Relaxed surfaces of Sn3Ir2Se3 (R-3)

Miller indices refer to the conventional cell with roughly a = 12.8 Å, c = 15.7 Å. A slab's termination, or an adsorbate's site, needn't be the most stable one. Unless it was free, the lattice is the bulk crystal's, which may come from another functional.

A (10-11) slab (16 Ir, 24 Se and 24 Sn atoms), relaxed in r2SCAN with the first 32 atoms held:
64
Lattice="9.0203 0 0 -0.0101 9.0203 0 0 0 31.0228" pbc="T T F"
Sn 1.348 3.009 11.662
Se 7.668 3.139 11.693
Se 1.322 5.901 11.663
Sn 7.642 6.032 11.694
Sn 2.987 0.028 13.039
Se 5.88 0.026 13.016
Se 4.497 5.867 13.056
Sn 4.487 3.167 13.193
Ir 6.784 2.234 13.899
Ir 2.277 6.735 13.885
Ir 2.192 2.31 13.975
Ir 6.703 6.826 13.975
Sn -0.006 7.672 14.677
Se 8.99 1.352 14.807
Se 1.36 4.528 14.843
Sn 7.487 4.532 14.833
Se 3.148 1.393 16.184
Sn 5.848 1.53 16.196
Sn 3.132 7.52 16.18
Se 5.832 7.657 16.193
Sn 1.493 4.519 17.543
Se 7.62 4.522 17.534
Se 9.01 7.699 17.569
Sn 8.986 1.378 17.7
Ir 2.277 2.225 18.401
Ir 6.788 6.741 18.401
Ir 6.703 2.315 18.491
Ir 2.196 6.817 18.477
Sn 4.493 5.883 19.183
Sn 6.003 0.002 19.337
Se 4.483 3.183 19.32
Se 3.111 0.004 19.36
Sn 3.013 7.558 6.935
Se 3.058 1.443 7.066
Se 5.862 7.613 7.112
Sn 5.576 1.142 7.509
Se 7.688 4.528 8.384
Se 0.025 7.784 8.564
Sn 1.343 4.553 8.719
Sn 9.017 1.285 8.967
Ir 2.303 2.254 9.346
Ir 6.851 6.754 9.386
Ir 2.236 6.87 9.362
Ir 6.744 2.326 9.457
Sn 4.521 5.911 10.016
Se 4.511 3.22 10.278
Se 3.143 9.012 10.301
Sn 6.031 8.99 10.375
Se 1.359 5.897 20.65
Sn 1.374 3.037 20.66
Se 7.672 3.149 20.694
Sn 7.662 5.984 20.663
Se 5.82 0.033 22.14
Se 4.475 5.834 22.059
Sn 2.976 0.017 22.198
Sn 4.5 3.134 22.323
Ir 6.885 2.257 22.775
Ir 2.173 6.644 22.785
Ir 6.688 6.799 22.849
Ir 2.116 2.376 22.944
Sn 8.982 7.719 23.432
Se 8.992 1.328 23.616
Sn 7.588 4.547 23.697
Se 1.369 4.539 23.873

A (10-11) slab (16 Ir, 24 Se and 24 Sn atoms), relaxed in r2SCAN:
64
Lattice="9.0203 0 0 -0.0101 9.0203 0 0 0 32.3935" pbc="T T F"
Sn 1.284 3.212 7.096
Se 7.738 3.335 7.325
Se 5.881 0.031 8.421
Se 4.477 5.856 8.709
Sn 3.161 0.043 8.755
Sn 4.477 3.248 8.985
Ir 6.75 2.24 9.416
Ir 2.161 2.326 9.407
Ir 2.345 6.752 9.52
Ir 6.597 6.962 9.524
Sn 7.518 4.596 10.107
Sn 9.009 7.7 10.108
Se 1.323 4.542 10.244
Se 8.985 1.369 10.277
Se 3.183 1.379 11.716
Sn 5.893 1.55 11.711
Se 5.89 7.656 11.69
Sn 3.164 7.566 11.758
Sn 1.449 4.504 13.023
Se 7.64 4.506 12.98
Se -0.008 7.688 13.049
Sn 8.997 1.366 13.18
Ir 2.281 2.213 13.906
Ir 6.791 6.716 13.87
Ir 6.728 2.311 14.005
Ir 2.188 6.794 13.993
Sn 4.497 5.859 14.681
Se 4.496 3.168 14.825
Sn 6.01 9.01 14.823
Se 3.093 9.018 14.883
Sn 1.358 3.024 16.194
Se 7.678 3.147 16.215
Se 1.312 5.894 16.178
Sn 7.632 6.017 16.2
Se 5.897 0.022 17.51
Sn 2.98 0.03 17.57
Se 4.494 5.873 17.568
Sn 4.494 3.182 17.713
Ir 6.802 2.246 18.4
Ir 2.262 6.73 18.389
Ir 2.199 2.324 18.523
Ir 6.709 6.827 18.488
Sn -0.007 7.674 19.214
Se 8.998 1.352 19.344
Se 1.351 4.534 19.414
Sn 7.541 4.537 19.37
Sn 5.826 1.474 20.635
Se 3.1 1.384 20.703
Sn 3.098 7.491 20.682
Se 5.807 7.662 20.677
Se 7.667 4.499 22.15
Se 0.005 7.671 22.116
Sn 9.001 1.34 22.286
Sn 1.472 4.444 22.286
Ir 2.394 2.079 22.869
Ir 6.645 2.289 22.873
Ir 6.83 6.714 22.987
Ir 2.241 6.801 22.977
Sn 4.513 5.792 23.408
Sn 5.829 8.997 23.639
Se 4.513 3.184 23.685
Se 3.109 9.009 23.972
Se 1.252 5.706 25.068
Sn 7.706 5.828 25.297

A (31-42) slab (32 Ir, 48 Se and 48 Sn atoms), relaxed in r2SCAN:
128
Lattice="9.0203 0 0 0.0402 28.5343 0 0 0 28.0174" pbc="T T F"
Se 0.019 2.991 7.274
Ir 2.032 2.697 8.478
Ir 7.027 2.928 8.525
Sn 7.617 7.082 8.967
Se 1.449 6.955 9.206
Se 4.51 11.64 9.21
Sn 4.54 2.525 9.262
Se 3.134 21.336 9.274
Sn 0.081 26.007 9.346
Se 7.786 10.377 9.53
Sn 5.904 15.152 9.708
Sn 5.71 21.164 9.669
Se 5.87 24.757 9.672
Sn 7.654 0.872 9.826
Ir 6.657 12.654 9.84
Se 1.351 0.962 9.944
Sn 1.328 10.479 9.896
Se 3.196 15.16 9.922
Se 0.08 23.332 9.886
Ir 6.763 27.002 9.87
Ir 2.412 12.792 9.951
Sn 3.121 18.577 9.954
Se 5.993 18.608 10.031
Sn 3.269 24.883 10.003
Ir 2.29 27.191 9.951
Se 4.553 28.247 10.125
Sn 1.489 4.507 10.185
Se 7.633 4.477 10.211
Sn 4.547 9.078 10.203
Sn 9.014 13.459 10.335
Ir 2.244 8.447 11.091
Ir 6.881 8.535 11.057
Ir 6.894 22.898 11.137
Ir 2.295 22.839 11.178
Se 4.524 3.143 11.952
Sn 0.093 17.582 12.106
Se 3.147 12.678 12.241
Sn 5.956 12.754 12.233
Se 1.395 26.941 12.211
Sn 7.591 26.928 12.244
Se 9.018 7.971 12.251
Sn 4.574 22.509 12.318
Se 5.909 16.135 12.444
Se 7.705 1.849 12.509
Sn 5.89 6.629 12.464
Sn 3.234 16.154 12.508
Ir 6.796 18.504 12.465
Ir 2.399 18.595 12.488
Sn 7.769 20.928 12.536
Sn 1.384 1.929 12.605
Ir 6.748 4.216 12.57
Ir 2.331 4.327 12.63
Se 3.202 6.682 12.72
Se 1.426 20.975 12.682
Sn 4.515 0.402 12.81
Se 0.033 14.795 12.771
Sn 3.032 10.057 13.013
Se 5.908 10.16 12.979
Se 7.67 24.364 13.018
Se 4.566 19.662 13.082
Sn 1.518 24.379 13.062
Sn 0.015 5.266 13.242
Ir 2.256 14.239 13.958
Ir 6.836 14.356 14.041
Ir 2.255 28.458 13.976
Ir 6.795 0.041 14.06
Sn 0.015 9.014 14.775
Se 4.525 23.152 14.936
Se 3.143 4.12 15.038
Sn 6.018 4.223 15.004
Se 1.421 18.45 14.999
Sn 7.573 18.436 14.956
Sn 4.536 13.878 15.207
Se 9.057 28.019 15.246
Se 5.849 7.598 15.297
Se 7.665 21.839 15.336
Ir 6.72 9.953 15.387
Ir 2.302 10.064 15.448
Sn 7.666 12.351 15.413
Se 1.345 12.431 15.508
Sn 1.322 21.886 15.481
Ir 6.692 24.219 15.529
Sn 5.857 26.66 15.51
Sn 3.16 7.651 15.554
Ir 2.295 24.31 15.553
Se 3.182 26.679 15.574
Sn 4.516 20.305 15.7
Sn 3.094 1.526 15.784
Se 5.903 1.602 15.777
Se 0.032 6.308 15.766
Sn 1.499 15.887 15.774
Se 7.696 15.873 15.807
Sn 8.997 25.232 15.911
Se 4.526 11.136 16.065
Ir 6.795 19.975 16.84
Ir 6.807 5.833 16.927
Ir 2.197 19.916 16.88
Ir 2.17 5.745 16.961
Sn 0.036 0.821 17.682
Sn 4.503 5.202 17.815
Se 1.418 9.803 17.806
Sn 7.562 9.772 17.832
Se 4.538 14.567 17.893
Sn 5.821 17.931 18.014
Se 3.098 24.207 17.987
Ir 6.638 1.488 18.066
Sn 7.723 3.801 18.121
Se 7.699 13.318 18.074
Ir 6.801 15.624 18.067
Ir 2.327 15.812 18.147
Se 9.011 19.482 18.132
Sn 5.97 24.237 18.063
Se 5.895 27.654 18.095
Ir 2.393 1.626 18.177
Sn 1.396 13.408 18.191
Se 3.22 18.058 18.345
Sn 3.38 21.65 18.348
Sn 3.187 27.662 18.309
Se 1.264 3.903 18.488
Sn 9.01 16.807 18.671
Se 5.957 21.479 18.744
Se 4.541 2.64 18.808
Se 7.601 7.325 18.812
Sn 4.51 11.754 18.755
Sn 1.434 7.198 19.05
Ir 2.023 11.352 19.492
Ir 7.019 11.582 19.54
Se 9.032 11.289 20.744

A (01-12) slab (16 Ir, 24 Se and 24 Sn atoms), relaxed in r2SCAN with the first 24 atoms held:
64
Lattice="9.0203 0 0 0 12.7496 0 0 0 26.2376" pbc="T T F"
Se 7.678 2.201 10.648
Se 5.852 8.585 10.643
Sn 4.513 5.216 11.501
Ir 6.794 0 11.567
Ir 6.808 6.375 11.555
Se 0.01 7.64 11.645
Se 9 11.484 11.585
Ir 2.202 0 11.674
Sn 4.497 1.159 11.728
Ir 2.216 6.375 11.662
Se 1.332 4.174 12.581
Se 3.158 10.54 12.586
Sn 7.652 4.244 12.696
Sn 5.858 10.627 12.692
Se 4.507 3.164 13.542
Sn 8.996 9.456 13.647
Se 3.121 7.31 13.848
Sn 6.013 7.325 13.831
Se 1.37 0.954 13.857
Sn 7.497 0.963 13.853
Ir 2.287 3.191 14.742
Ir 2.287 9.558 14.742
Ir 6.713 3.191 14.869
Ir 6.713 9.558 14.869
Sn 5.87 1.01 7.288
Se 4.493 9.248 7.34
Se 3.061 0.97 7.412
Se 1.412 7.417 7.418
Sn 7.715 7.446 7.414
Sn 8.986 3.084 7.498
Ir 2.284 3.109 8.449
Ir 2.384 9.54 8.452
Ir 6.742 3.085 8.61
Ir 6.52 9.522 8.564
Sn 1.529 5.478 9.317
Se 7.642 5.48 9.323
Se 5.908 11.832 9.35
Sn 3.034 11.863 9.35
Sn 9 9.712 9.483
Se 4.499 3.217 9.689
Sn 1.349 2.144 10.599
Sn 3.133 8.533 10.616
Sn 2.967 5.413 15.72
Se 5.82 5.397 15.749
Se 7.689 11.735 15.73
Sn 1.478 11.78 15.707
Sn 0.007 3.296 16.025
Se 4.495 9.687 16.104
Sn 3.121 2.264 17.022
Sn 1.337 8.626 16.988
Se 5.846 2.325 17.112
Se 7.675 8.689 17.097
Ir 6.92 0.101 17.649
Ir 6.8 6.447 17.649
Sn 4.54 11.964 17.69
Se 8.992 5.337 17.761
Ir 2.154 0.022 17.913
Ir 2.189 6.399 17.914
Sn 4.486 7.475 17.909
Se 0.036 1.305 17.955
Se 3.151 4.275 18.884
Se 1.322 10.63 18.889
Sn 7.622 10.763 19.025
Sn 5.907 4.402 19.055
